Relaxed structures: amorphous SiO2/HfO2 with an oxide layer of 75% La and 25% Ta

Each slab has the added oxide between SiO2 below and HfO2 above. Learned potentials melted, quenched and relaxed it. DFT then relaxed only its middle, for up to 12 steps.

A slab (Hf24La6O110Si24Ta2), relaxed in r2SCAN:
166
Lattice="10.5 0 0 0 10.5 0 0 0 30" pbc="T T F"
O 3.003 5.303 5.35
O 2.218 7.992 5.383
O 0.328 6.162 5.583
O 0.389 10.054 5.62
O 3.007 0.001 5.913
O 3.948 2.685 5.904
Si 1.937 6.441 5.888
O 8.006 0.011 6.041
O 5.602 4.932 6.13
O 9.13 8.247 6.109
Si 1.809 9.397 6.145
Si 4.059 4.326 6.196
O 8.254 5.712 6.348
Si 9.46 9.825 6.404
Si 9.542 6.713 6.461
Si 3.913 1.186 6.622
O 5.473 0.71 6.778
Si 6.841 5.403 7.127
Si 6.946 0.243 7.284
O 2.064 6.485 7.513
O 3.537 4.511 7.677
O 1.465 8.93 7.708
O 9.767 10.467 7.894
O 6.519 6.773 7.951
O 10.076 6.903 7.987
O 3.166 1.264 8.068
O 7.665 1.368 8.236
O 7.048 4.171 8.183
O 6.835 9.361 8.154
Si 1.074 7.456 8.348
Si 9.141 1.09 8.91
Si 6.793 7.977 9.009
O 10.055 2.446 9.146
Si 3.504 4.471 9.219
O 1.948 4.101 9.331
O 4.759 3.517 9.64
Si 2.932 0.909 9.654
Si 6.342 3.98 9.687
O 3.785 5.925 9.828
Si 0.813 3.129 9.927
O 1.219 6.831 9.859
O 2.196 9.986 9.867
O 8.123 7.946 9.966
O 5.547 7.895 10.054
O 4.325 0.78 10.422
O 1.833 1.937 10.398
O 8.696 0.746 10.461
O 7.193 2.917 10.492
O 6.272 5.406 10.515
O 10.462 9.023 10.61
Si 5.05 6.48 10.663
O 0.177 4.268 10.931
Si 0.643 5.859 11.056
Si 9.226 8.11 11.139
Si 1.391 9.538 11.186
Si 7.674 1.661 11.395
O 9.819 6.645 11.565
O 6.419 0.794 11.921
O 2.236 8.311 11.923
Si 4.779 0.861 12.014
O 4.426 6.662 12.145
O 1.861 5.752 12.175
O 1.359 0.089 12.386
O 4.178 2.247 12.548
O 8.724 8.811 12.514
O 8.447 2.331 12.637
Si 2.893 6.96 12.609
O 4.213 10.122 12.908
La 2.229 2.699 13.514
Hf 2.54 9.573 13.887
Si 9.236 9.338 13.953
Si 9.002 2.041 14.144
O 2.915 7.388 14.138
O 8.978 0.4 14.207
O 10.432 2.772 14.318
O 0.324 9.109 14.433
O 2.323 0.881 14.732
O 8.595 8.483 15.178
O 8.099 2.587 15.381
O 4.031 2.943 15.435
O 2.906 9.273 15.862
O 1.893 5.011 16.038
Ta 10.3 8.835 16.414
La 10.074 4.154 16.484
Hf 2.715 0.612 16.732
O 0.552 7.267 16.731
La 6.21 2.476 16.776
Ta 3.101 3.786 16.774
La 3.056 7.153 16.774
O 1.714 2.436 16.885
O 4.666 0.712 17.123
O 4.567 5.134 17.062
O 8.147 5.426 17.054
La 7.081 7.483 17.09
O 0.926 10.063 17.335
O 5.026 8.492 17.625
O 8.852 9.109 17.625
O 6.752 0.875 18.638
O 3.672 3.174 18.552
O 9.574 3.515 18.569
O 6.501 3.787 18.695
O 2.91 0.406 18.935
Hf 5.036 10.073 18.936
O 3.203 6.151 18.995
O 9.809 6.289 18.985
O 10.061 1.02 19.058
O 6.46 6.281 19.105
Hf 4.776 4.888 19.233
Hf 8.298 5.015 19.179
Hf 8.418 10.335 19.346
Hf 1.055 10.188 19.519
O 6.903 8.995 19.581
O 1.599 8.292 19.762
O 9.803 9.153 20.239
O 1.383 3.247 20.446
O 4.528 8.583 20.379
Hf 3.075 2.192 20.512
Hf 10.077 2.526 20.49
La 6.54 2.393 20.596
Hf 10.219 7.236 20.606
Hf 3.02 7.216 20.658
Hf 6.339 7.473 20.727
O 4.496 3.594 20.803
O 8.518 3.77 20.823
O 4.72 0.826 20.854
O 1.379 0.762 21.141
O 8.378 0.889 21.086
O 4.822 6.11 21.113
O 8.243 6.486 21.053
O 1.323 6.173 21.22
O 3.054 2.059 22.806
O 6.551 2.059 22.803
O 10.053 2.061 22.803
O 3.055 7.306 22.79
O 6.558 7.31 22.789
O 10.061 7.307 22.787
O 3.058 4.777 22.989
O 6.556 4.78 22.982
O 10.056 4.779 22.987
O 3.056 10.031 22.994
O 6.555 10.033 22.997
O 10.058 10.033 22.991
Hf 1.306 0.648 23.285
Hf 4.805 0.648 23.29
Hf 8.307 0.648 23.287
Hf 1.308 5.894 23.27
Hf 4.807 5.896 23.268
Hf 8.307 5.897 23.268
Hf 3.057 3.312 24.388
Hf 6.556 3.315 24.383
Hf 10.055 3.313 24.385
Hf 3.056 8.555 24.378
Hf 6.557 8.557 24.379
Hf 10.058 8.556 24.375
O 1.306 7.258 24.745
O 4.81 7.263 24.741
O 8.309 7.264 24.741
O 1.302 2.014 24.76
O 4.808 2.017 24.763
O 8.304 2.019 24.759
O 1.306 4.457 24.803
O 4.808 4.461 24.803
O 8.303 4.463 24.802
O 1.306 9.7 24.807
O 4.803 9.704 24.812
O 8.309 9.705 24.807

A slab (Hf24La6O110Si24Ta2), relaxed in r2SCAN:
166
Lattice="10.5 0 0 0 10.5 0 0 0 29" pbc="T T F"
O 0.218 3.483 5.146
O 7.656 1.917 5.22
O 2.867 2.865 5.185
O 5.545 3.432 5.151
O 0.972 0.906 5.283
O 0.403 8.743 5.34
O 8.999 10.304 5.34
O 10.279 6.094 5.457
O 8.203 4.44 5.556
Si 1.363 2.436 5.673
Si 7.058 3.302 5.768
Si 9.795 4.607 5.907
O 2.228 7.192 5.87
Si 0.024 10.211 5.861
Si 4.264 2.882 6.031
Si 7.805 0.562 6.085
Si 0.621 7.326 6.08
O 6.435 10.212 6.081
O 4.045 9.175 6.33
O 4.459 1.349 6.559
Si 3.308 7.849 6.878
Si 5.028 10.358 6.863
O 4.31 6.599 7.168
O 1.403 2.57 7.295
O 6.815 3.069 7.339
O 4.238 3.925 7.288
O 10.083 4.404 7.518
O 0.079 10.281 7.499
O 8.265 0.832 7.63
O 2.075 5.135 7.7
O 0.199 7.421 7.665
Si 3.682 5.298 7.922
Si 1.043 3.939 8.095
O 2.537 8.238 8.267
O 5.268 10.115 8.442
Si 9.358 0.05 8.551
O 6.856 5.14 8.572
Si 7.035 3.553 8.835
O 6.663 7.771 8.793
O 8.882 9.089 8.941
Si 9.909 7.822 9.027
Si 7.305 6.427 9.408
O 8.939 6.54 9.408
O 3.923 5.289 9.536
Si 5.797 8.969 9.476
O 9.962 1.114 9.61
O 8.449 3.271 9.586
O 0.63 3.565 9.626
O 5.88 2.81 9.697
Si 2.895 8.416 9.866
O 4.492 8.208 9.997
Si 9.835 2.632 10.136
O 0.281 8.069 10.331
O 2.585 9.876 10.533
O 2.436 7.091 10.74
O 6.554 9.65 10.693
O 6.865 6.102 10.898
Si 3.338 5.754 11.003
Si 5.536 2.455 11.229
O 4.07 1.72 11.383
La 0.09 5.919 11.584
O 9.969 2.759 11.731
O 2.328 4.737 11.722
O 8.818 10.457 11.688
Si 3.286 0.239 11.807
O 6.611 1.467 11.92
Si 7.264 10.418 11.943
O 4.541 6.153 12.009
O 5.711 3.865 12.057
Si 6.032 5.484 12.128
O 1.981 0.805 12.593
O 8.621 4.793 12.632
La 0.156 9.564 12.572
O 4.248 9.812 12.638
O 9.607 7.325 12.965
Si 9.311 3.416 13.133
O 6.647 6.198 13.407
O 6.898 9.897 13.412
La 2.349 2.952 13.469
O 0.226 4.121 13.735
O 1.689 8.247 13.899
O 8.491 2.339 13.954
La 5.288 8.24 14.107
Hf 8.496 6.307 14.326
La 6.319 1.595 14.575
O 4.367 2.951 14.552
O 4.772 5.893 15.055
O 10.337 9.84 15.069
O 7.487 7.678 15.325
O 0.009 6.568 15.439
O 8.751 4.649 15.515
O 0.931 2.432 15.554
Ta 1.049 8.218 15.61
O 5.244 10.178 15.576
O 2.498 4.511 15.735
Hf 0.464 4.509 15.821
Ta 4.445 4.412 15.939
O 6.271 3.471 16.267
O 2.208 10.097 16.303
Hf 0.454 0.756 16.423
O 2.459 7.34 16.46
O 9.137 1.659 17.096
La 7.962 8.959 17.106
Hf 4.05 10.292 17.107
Hf 8.046 3.627 17.201
O 10.345 8.67 17.401
O 10.111 4.344 17.615
O 4.415 1.634 17.689
O 4.532 5.267 17.745
O 4.539 8.445 17.779
Hf 3.133 6.919 18.276
O 6.395 10.306 18.308
O 0.653 0.659 18.432
O 7.431 4.923 18.521
O 1.885 5.466 18.828
O 7.207 7.748 18.814
O 7.499 2.249 18.884
Hf 9.476 1.573 19.181
O 2.173 8.393 19.164
Hf 5.619 1.567 19.29
Hf 0.326 8.876 19.34
Hf 0.109 5.185 19.428
Hf 5.722 5.152 19.41
Hf 5.68 8.729 19.455
O 9.964 7.029 19.835
O 4.885 3.434 19.881
O 4.605 6.873 19.893
O 9.838 3.38 19.987
O 9.322 10.246 19.954
O 4.534 10.447 19.97
O 0.494 1.67 21.58
O 5.743 1.669 21.578
O 0.496 5.171 21.581
O 5.746 5.171 21.581
O 0.495 8.669 21.58
O 5.745 8.669 21.581
O 3.216 1.668 21.775
O 8.467 1.667 21.774
O 3.216 5.166 21.775
O 8.467 5.166 21.776
O 3.217 8.665 21.776
O 8.466 8.667 21.776
Hf 4.33 3.416 22.063
Hf 9.582 3.416 22.064
Hf 4.332 6.916 22.065
Hf 9.581 6.918 22.064
Hf 4.33 10.417 22.063
Hf 9.58 10.417 22.062
Hf 1.745 1.665 23.164
Hf 6.994 1.665 23.164
Hf 1.745 5.165 23.166
Hf 6.995 5.165 23.165
Hf 1.745 8.664 23.165
Hf 6.995 8.665 23.164
O 0.448 3.419 23.538
O 5.699 3.419 23.536
O 0.448 6.921 23.54
O 5.698 6.919 23.539
O 0.449 10.419 23.537
O 5.698 10.42 23.536
O 2.891 3.415 23.589
O 8.141 3.415 23.588
O 2.889 6.913 23.588
O 8.139 6.915 23.587
O 2.89 10.415 23.586
O 8.14 10.415 23.586

A slab (Hf24La6O110Si24Ta2), relaxed in r2SCAN:
166
Lattice="10.5 0 0 0 10.5 0 0 0 30" pbc="T T F"
O 1.528 5.65 5.497
O 10.086 7.745 5.596
O 4.692 8.739 5.638
O 2.846 0.21 5.745
O 2.357 2.89 5.698
O 7.409 8.107 5.684
O 0.362 1.265 5.772
O 3.949 4.829 6.122
O 2.122 8.178 6.117
Si 0.961 7.053 6.178
O 8.904 10.155 6.166
Si 1.901 1.433 6.26
Si 2.369 4.428 6.252
Si 8.849 8.543 6.317
Si 3.306 9.261 6.344
O 8.444 2.309 6.397
O 6.804 4.389 6.41
Si 5.981 8.136 6.448
Si 9.491 1.085 6.617
Si 5.364 5.053 6.891
O 5.612 6.641 6.931
Si 8.04 3.655 7.221
O 9.398 4.539 7.473
O 1.598 4.3 7.707
O 0.579 6.617 7.695
O 6.166 9.104 7.756
O 1.927 1.31 7.893
O 8.875 8.168 7.891
O 3.611 9.394 7.943
O 9.86 1.13 8.205
Si 0.256 5.11 8.211
O 5.057 4.369 8.322
O 7.438 3.297 8.698
Si 4.966 9.235 8.835
Si 0.757 1.27 9.009
Si 6.073 3.769 9.476
Si 8.552 8.347 9.459
O 7.733 6.983 9.716
O 0.072 5.19 9.804
O 4.902 7.889 9.789
O 1.028 10.37 9.763
O 5.319 10.493 9.753
O 0.77 2.425 10.131
O 7.701 9.584 10.106
O 9.965 8.302 10.24
O 5.184 2.775 10.369
O 6.714 4.779 10.569
Si 0.703 9.188 10.771
Si 6.45 10.25 10.919
Si 7.498 6.081 11.021
O 2.005 8.249 10.955
Si 10.389 5.348 11.396
Si 5.122 7.686 11.379
O 6.62 1.127 11.713
Si 0.371 2.399 11.72
Si 5.243 2.061 11.848
O 8.929 5.965 11.768
O 5.625 9.171 11.916
O 9.638 1.381 11.951
O 6.419 6.86 11.96
O 10.324 3.898 12.095
O 1.178 6.064 12.105
O 3.859 6.981 12.085
O 4.05 1.087 12.229
Si 2.258 7.302 12.251
O 0.46 9.726 12.268
O 1.546 2.243 12.797
O 8.36 9.706 12.881
Si 9.703 0.064 12.957
O 5.41 3.188 13.002
O 2.088 7.95 13.706
La 2.735 0.472 13.933
La 6.789 8.669 14.151
O 10.357 0.521 14.348
Si 5.23 3.479 14.599
La 0.8 3.699 14.682
O 4.898 5.034 14.853
O 9.22 4.465 15.029
O 4.803 9.909 15.191
O 4.211 2.41 15.314
O 6.713 3.167 15.269
O 7.095 6.59 15.529
Hf 1.475 7.599 15.644
O 1.597 5.583 15.74
O 7.872 9.806 15.7
O 1.724 1.805 15.775
O 10.191 8.322 15.784
O 2.285 9.46 16.105
Ta 8.187 3.816 16.398
Hf 5.365 6.183 16.456
La 0.053 0.204 16.6
O 9.002 2.201 16.602
O 3.502 7.182 16.585
La 6.631 0.931 16.665
O 5.742 8.223 16.896
Ta 4.09 9.181 16.863
La 8.334 7.863 17.095
Hf 2.973 2.349 17.254
O 4.033 4.371 17.282
O 4.375 0.561 17.561
O 1.448 3.715 17.746
O 9.037 4.932 17.765
Hf 2.303 5.557 17.813
O 1.137 7.248 17.783
O 6.719 3.153 17.898
O 6.449 5.814 18.184
O 7.564 9.968 18.296
O 1.954 1.074 18.458
O 0.237 9.456 18.817
Hf 5.277 4.075 18.898
O 3.9 9.009 18.881
Hf 10.216 4.113 19.134
O 3.808 5.936 19.229
O 4.109 2.496 19.256
O 10.115 2.214 19.471
O 1.072 5.523 19.556
O 8.748 7.635 19.61
Hf 3.902 0.512 19.712
Hf 0.503 7.601 19.661
Hf 0.472 0.563 20.033
Hf 7.409 6.117 20.099
Hf 7.437 9.424 20.114
Hf 4.039 7.513 20.341
O 6.144 7.744 20.312
O 5.905 4.851 20.635
O 9.031 4.951 20.559
O 2.138 7.866 20.634
O 5.663 10.384 20.556
O 2.286 0 20.719
O 9.187 10.219 20.703
O 0.463 1.113 22.264
O 3.963 1.111 22.266
O 7.466 1.114 22.265
O 0.466 6.361 22.264
O 3.964 6.362 22.261
O 7.464 6.364 22.263
O 0.468 3.835 22.46
O 3.966 3.835 22.461
O 7.466 3.837 22.459
O 0.47 9.086 22.462
O 3.967 9.085 22.461
O 7.466 9.087 22.46
Hf 2.217 4.95 22.748
Hf 5.716 4.95 22.747
Hf 9.217 4.95 22.746
Hf 9.218 10.2 22.748
Hf 2.219 10.2 22.751
Hf 5.717 10.2 22.75
Hf 0.467 2.363 23.849
Hf 7.467 2.365 23.849
Hf 0.468 7.613 23.848
Hf 3.966 7.612 23.848
Hf 7.465 7.614 23.848
Hf 3.967 2.365 23.85
O 2.215 1.072 24.221
O 5.716 1.072 24.221
O 9.217 1.068 24.221
O 2.219 6.321 24.218
O 5.715 6.32 24.218
O 9.215 6.318 24.218
O 2.217 3.513 24.278
O 5.717 3.512 24.275
O 9.217 3.509 24.271
O 2.217 8.762 24.28
O 5.716 8.761 24.276
O 9.217 8.758 24.271

A slab (Hf24La6O110Si24Ta2), relaxed in r2SCAN:
166
Lattice="10.5 0 0 0 10.5 0 0 0 30" pbc="T T F"
O 2.196 9.582 5.369
O 3.457 1.497 5.508
O 4.907 9.695 5.527
O 2.229 6.995 5.654
O 3.56 4.339 5.751
O 10.252 8.343 5.884
Si 3.481 10.419 5.939
Si 1.383 8.343 6.087
O 7.583 8.795 6.139
Si 3.714 2.834 6.438
Si 2.72 5.62 6.418
O 10.402 2.577 6.649
Si 6.082 9.27 6.604
O 9.355 0.16 6.724
O 1.267 4.969 6.738
Si 9.071 9.065 6.795
O 5.261 2.635 6.958
O 6.335 0.138 7.419
Si 0.986 3.529 7.412
Si 9.438 1.567 7.505
O 2.467 2.821 7.535
O 5.471 8.047 7.468
O 3.37 10.364 7.579
O 7.912 2.169 7.657
O 3.667 6.087 7.664
O 1.453 8.596 7.694
Si 6.341 1.71 7.774
O 9.073 8.654 8.383
Si 4.519 7.212 8.476
Si 2.511 9.425 8.597
O 0.241 3.894 8.786
O 10.253 1.353 8.899
O 9.43 6.233 9.124
O 3.45 8.221 9.187
O 5.858 1.791 9.329
O 5.521 6.648 9.609
Si 9.254 7.737 9.637
Si 10.16 4.969 9.841
O 2.037 10.049 10.023
O 8.226 1.75 10.369
Si 9.713 1.138 10.452
O 7.88 7.848 10.477
O 0.081 8.012 10.483
Si 6.675 1.756 10.723
O 0.918 5.533 10.721
O 8.962 4.408 10.812
Si 6.46 7.181 10.805
O 9.493 10.213 11.085
O 6.568 3.247 11.393
Si 0.939 7.007 11.431
O 0.109 2.062 11.487
Si 2.399 9.435 11.541
O 2.401 7.741 11.564
O 6.244 0.505 11.672
Si 7.619 4.419 11.701
O 6.786 5.831 11.66
O 5.767 8.228 11.811
O 3.88 9.949 11.939
Si 5.415 9.774 12.415
O 1.366 9.794 12.7
O 0.226 7.024 12.852
Si 0.542 2.416 12.994
O 2.138 2.583 13.094
La 9.665 9.347 13.166
O 7.968 4.391 13.296
O 4.992 2.923 13.454
O 0.016 3.893 13.47
O 3.672 5.517 13.673
Ta 3.452 3.685 13.945
O 5.757 9.633 13.955
O 10.368 1.369 14.1
La 6.009 6.554 14.141
Si 9.238 4.363 14.331
La 2.051 7.333 14.506
O 8.001 7.882 14.572
O 9.406 5.715 15.126
O 10.474 8.228 15.223
O 8.153 0.647 15.338
La 6.335 2.51 15.32
O 8.864 3.136 15.353
Si 9.456 1.58 15.494
O 6.194 4.773 15.529
Si 9.198 7.299 15.534
O 3.53 3.228 15.732
O 2.769 8.898 15.902
O 1.768 5.661 16.063
O 5.528 7.424 16.146
La 6.537 9.428 16.415
O 4.986 0.837 16.532
O 10.23 1.485 16.871
O 8.754 7.384 17.059
Hf 3.784 2.127 17.412
O 2.227 0.871 17.648
La 5.667 5.648 17.616
Hf 2.465 9.248 17.717
O 5.755 2.934 17.751
Hf 1.896 5.478 17.936
O 3.109 7.149 18.244
O 3.487 4.186 18.31
O 6.978 0.233 18.637
O 0.717 8.945 18.599
Hf 0.574 1.648 18.68
O 0.82 3.626 18.782
O 7.653 5.423 18.823
O 0.248 6.127 18.877
O 7.12 8.116 18.908
Hf 8.879 7.008 19.066
O 4.003 9.398 19.094
Ta 6.257 1.86 19.311
O 7.841 2.742 19.343
O 4.122 1.895 19.502
O 9.809 0.622 19.767
O 4.998 5.77 20.042
O 1.854 0.605 20.224
Hf 3.776 7.348 20.166
Hf 7.114 9.462 20.319
Hf 3.829 4.076 20.382
O 2.416 5.718 20.398
Hf 0.404 9.636 20.439
Hf 7.756 4.365 20.539
Hf 0.458 4.729 20.553
Hf 3.767 0.082 20.658
O 9.068 8.585 20.743
O 5.802 0.569 20.817
O 9.175 5.851 20.805
O 5.811 3.325 20.883
O 5.483 8.418 21.017
O 2.31 8.584 21.015
O 2.111 3.294 21.075
O 9.435 3.362 21.053
O 0.442 4.484 22.637
O 3.941 4.483 22.639
O 7.444 4.485 22.638
O 0.442 9.732 22.62
O 3.938 9.731 22.619
O 7.441 9.732 22.621
O 0.443 1.961 22.828
O 3.946 1.958 22.828
O 7.445 1.961 22.829
O 0.442 7.206 22.82
O 3.943 7.207 22.822
O 7.443 7.206 22.821
Hf 2.195 3.075 23.124
Hf 5.694 3.075 23.125
Hf 9.194 3.077 23.124
Hf 2.193 8.323 23.104
Hf 5.693 8.323 23.104
Hf 9.194 8.322 23.104
Hf 0.444 0.486 24.207
Hf 3.944 0.485 24.207
Hf 7.445 0.486 24.208
Hf 0.443 5.742 24.217
Hf 3.943 5.743 24.218
Hf 7.442 5.743 24.218
O 2.195 1.636 24.644
O 5.696 1.635 24.646
O 9.194 1.635 24.646
O 2.191 4.451 24.593
O 5.693 4.451 24.592
O 9.192 4.451 24.593
O 2.192 6.892 24.637
O 5.693 6.893 24.639
O 9.193 6.892 24.639
O 2.194 9.698 24.572
O 5.692 9.697 24.571
O 9.196 9.695 24.572

A slab (Hf24La6O110Si24Ta2), relaxed in r2SCAN:
166
Lattice="10.5 0 0 0 10.5 0 0 0 30" pbc="T T F"
O 2.8 1.732 5.378
O 3.78 4.45 5.471
O 2.109 9.531 5.611
O 5.702 6.305 5.726
O 2.849 6.98 5.803
Si 4.111 5.93 6.122
Si 3.501 2.99 6.16
O 8.087 7.658 6.197
Si 2.239 0.499 6.309
O 0.204 7.961 6.509
Si 1.842 8.138 6.452
O 8.111 5.045 6.599
Si 7.133 6.383 6.599
O 0.777 1.049 6.736
O 4.866 2.257 6.651
O 9.102 10.183 6.714
O 8.94 2.442 7.024
Si 9.228 8.556 6.966
Si 9.775 1.052 7.323
O 2.535 3.349 7.425
O 3.264 0.193 7.59
Si 8.142 3.76 7.624
O 4.159 5.885 7.746
O 6.579 3.515 7.902
O 2.259 8.384 8.021
Si 5.511 2.351 8.125
O 6.653 6.576 8.141
O 4.837 8.443 8.155
Si 3.508 9.333 8.484
Si 5.133 6.892 8.589
O 8.918 8.432 8.557
O 6.283 1.079 8.771
O 9.939 0.973 8.943
Si 2.794 3.078 8.994
O 8.663 4.085 9.135
O 4.367 2.756 9.194
O 1.833 1.9 9.533
O 2.427 4.386 9.956
O 3.566 9.792 10.014
Si 0.419 1.433 10.136
O 4.927 6.375 10.09
Si 8.396 8.63 10.072
Si 6.942 0.855 10.233
O 8.074 10.213 10.267
O 6.972 7.971 10.52
Si 8.653 3.416 10.587
O 7.551 2.249 10.721
O 10.125 2.655 10.889
O 0.686 0.207 11.138
O 9.485 8.001 11.09
O 5.717 0.5 11.21
O 0.869 6.184 11.27
Si 2.094 5.084 11.408
Si 4.368 10.133 11.377
Si 4.857 5.673 11.554
O 8.547 4.488 11.734
O 5.104 4.135 11.854
O 3.315 6.02 12.003
Si 6.3 7.996 12.009
O 4.85 8.736 12.027
Si 10.499 7.264 12.121
O 3.414 0.472 12.332
O 5.91 6.506 12.503
O 1.736 4.036 12.564
Si 0.434 10.155 12.638
O 0.877 8.559 12.719
O 9.365 10.402 12.933
O 7.314 8.701 13.011
La 10.078 3.908 13.217
O 9.922 6.459 13.424
O 1.268 0.541 13.721
Si 2.92 0.539 13.895
Si 8.284 9.649 13.893
La 5.147 3.324 13.956
O 7.931 2.972 14.243
O 3.522 1.88 14.534
O 3.321 9.649 14.596
O 7.472 0.146 14.827
O 9.138 8.665 14.864
La 2.978 7.584 15.023
O 4.038 5.164 15.439
Hf 9.312 6.73 15.508
O 9.85 4.543 15.594
O 7.458 5.509 15.724
Ta 8.078 3.65 15.909
O 0.736 6.932 16.225
O 6.107 3.438 16.333
O 5.105 7.387 16.609
La 2.008 4.459 16.674
Hf 5.582 5.389 16.913
La 7.949 9.933 16.913
O 8.313 7.555 16.998
O 5.247 10.31 17.127
O 8.586 2.429 17.246
O 2.752 8.441 17.248
O 2.263 2.445 17.347
Ta 4.615 8.745 17.832
La 4.817 1.998 18.23
O 4.347 4.549 18.225
Hf 1.092 7.571 18.254
O 2.214 5.903 18.488
O 9.887 8.774 18.498
O 6.906 5.745 18.595
O 3.065 0.405 18.83
O 7.183 0.665 18.78
O 10.047 6.205 18.824
O 6.557 8.623 18.788
O 10.196 0.818 18.925
Hf 8.284 7.311 19.023
Hf 1.531 1.865 19.101
O 0.155 3.386 19.182
Hf 8.563 2.14 19.297
O 6.518 3.017 19.426
O 4.156 8.359 19.643
O 2.927 3.061 19.977
O 1.42 8.642 20.035
Hf 3.222 4.983 20.094
Hf 10.197 9.813 20.304
Hf 6.777 4.708 20.375
Hf 10.169 4.902 20.378
Hf 6.825 9.986 20.367
Hf 3.112 9.829 20.473
O 8.578 3.605 20.645
O 8.447 8.703 20.563
O 4.994 0.351 20.808
O 8.383 6.054 20.816
O 1.418 0.625 20.892
O 8.486 0.732 20.904
O 4.988 5.62 20.85
O 1.469 5.68 20.932
O 3.217 4.681 22.534
O 6.717 4.68 22.535
O 10.216 4.682 22.537
O 3.217 9.929 22.534
O 6.716 9.93 22.535
O 10.216 9.931 22.533
O 3.217 1.957 22.73
O 6.718 1.958 22.732
O 10.217 1.958 22.731
O 3.217 7.208 22.732
O 6.718 7.207 22.731
O 10.218 7.209 22.728
Hf 1.466 0.845 23.016
Hf 4.967 0.844 23.018
Hf 8.466 0.846 23.018
Hf 1.466 6.095 23.019
Hf 4.967 6.095 23.019
Hf 8.468 6.095 23.019
Hf 3.217 3.431 24.117
Hf 6.717 3.432 24.119
Hf 10.217 3.431 24.119
Hf 3.217 8.681 24.119
Hf 6.719 8.68 24.118
Hf 10.217 8.68 24.117
O 1.466 2.284 24.542
O 4.967 2.285 24.543
O 8.467 2.286 24.544
O 1.47 4.725 24.491
O 4.963 4.725 24.492
O 8.464 4.727 24.493
O 1.466 7.534 24.544
O 4.968 7.535 24.543
O 8.47 7.534 24.544
O 1.465 9.975 24.489
O 4.966 9.975 24.492
O 8.466 9.975 24.491
